Relaxed structures from a DFT study of the gas-phase reaction MoOF4 + Si(OCH3)(OSiH3)3 → MoO(CH3O)F3 + SiF(OSiH3)3; second reactant: a molecular model of a methoxy group, surface modeled: silica

They can include metastable forms and fragments. Learned potentials proposed many of the starting structures.

The reactants' complex (1 C, 4 F, 12 H, 1 Mo, 5 O and 4 Si atoms, singlet), relaxed in ωB97X-D3(BJ):
27
pbc="F F F"
Mo -1.528 -1.947 1.581
F -1.618 -0.384 2.562
F -1.31 -3.057 0.118
F 0.322 -1.829 1.673
F -3.246 -1.613 0.993
O -1.815 -3.053 2.751
C -1.721 -0.626 -1.422
H -2.678 -1.124 -1.23
H -1.898 0.323 -1.944
H -1.079 -1.281 -2.029
O -1.091 -0.362 -0.149
Si 0.321 0.532 -0.179
O 1.514 -0.371 -0.771
Si 2.598 -1.549 -0.368
H 3.125 -1.319 0.997
H 3.703 -1.461 -1.355
H 1.95 -2.878 -0.467
O 0.622 1.036 1.309
Si 0.083 2.134 2.417
H 0.939 3.343 2.316
H 0.212 1.546 3.767
H -1.323 2.504 2.129
O 0.069 1.768 -1.194
Si 0.808 2.296 -2.571
H 0.595 1.307 -3.658
H 2.262 2.476 -2.337
H 0.186 3.589 -2.94
